Monoclinic HgSc2Se2Te2 from first principles

HgSc2Se2Te2 was modelled from HgGa2Se2Te2 (C2; itself a constructed crystal) by replacing Ga by Sc.

Structure relaxed by HSE06 in our DFT code. Also run on that structure: G0W0@HSE06 (VASP). Relaxed separately: r2SCAN (our DFT code).

Computing times, on virtual CPUs of a shared Intel Xeon server
Method | k-points | One run
HSE06 (our DFT code) | 3×3×3 | 3.1 min on 1 CPU
r2SCAN (our DFT code) | 5×5×6 | 4.2 min on 1 CPU
r2SCAN+rVV10 (our DFT code) | 5×5×6 | 2.3 min on 1 CPU
DD-r2SCANH (VASP) | 3×3×3 | not given
G0W0@HSE06 (VASP) | 2×2×3 | not given
evGW0@r2SCAN (VASP) | 2×2×3 | not given
One run is the wall time to compute the 7-atom cell from scratch, at fixed geometry with those k-points, plus any analysis of its bands, orbitals and charges, which differs between methods. One run of DD-r2SCANH (VASP) leaves out the run for its permittivity. Semilocal runs correct the energies, forces and stresses of HSE06 (our DFT code) for a coarse k-mesh, and a single run's time leaves them out.

The G0W0@HSE06 gap is rough, as its basis and k-mesh aren't fully converged. Spin-orbit coupling is left out of the properties listed below, though the crystal holds Hg and Te. The HSE06 k-mesh is coarse, which can put its gap about 0.05 eV off.

data_HgSc2Se2Te2
_symmetry_space_group_name_H-M 'C2'
_symmetry_Int_Tables_number 5
_cell_length_a 8.676
_cell_length_b 12.265
_cell_length_c 6.109
_cell_angle_alpha 90
_cell_angle_beta 133.14
_cell_angle_gamma 90
loop_
_atom_site_label
_atom_site_fract_x
_atom_site_fract_y
_atom_site_fract_z
Sc1 0 0.52 0
Sc2 0 0.2425 0.5
Se1 0.2539 0.6332 0.0111
Te1 0.2545 0.3703 0.4731
Hg1 0 0.9936 0

Sc has 2 Se at 2.56 to 2.57 and 2 Te at 2.80 to 2.81 Å; Hg has 2 Se at 2.77 and 2 Te at 2.79 Å.

Property | HSE06 | G0W0@HSE06 | r2SCAN
Band gap (eV) | 1.74 | 2.30 | 1.25
Formation energy (eV/atom) | −1.074 | n/a | −1.063
Volume per atom (Å³) | 33.88 | n/a | 33.68
Harmonic-mean electron mass (m_e) | n/a | n/a | 0.419
Harmonic-mean hole mass (m_e) | n/a | n/a | 1.73

In HSE06 the gap is indirect. The self-consistent evGW0@r2SCAN in the program VASP gives a band gap of 2.32 eV.

At 0 K, HSE06 finds no imaginary vibration at the zone centre.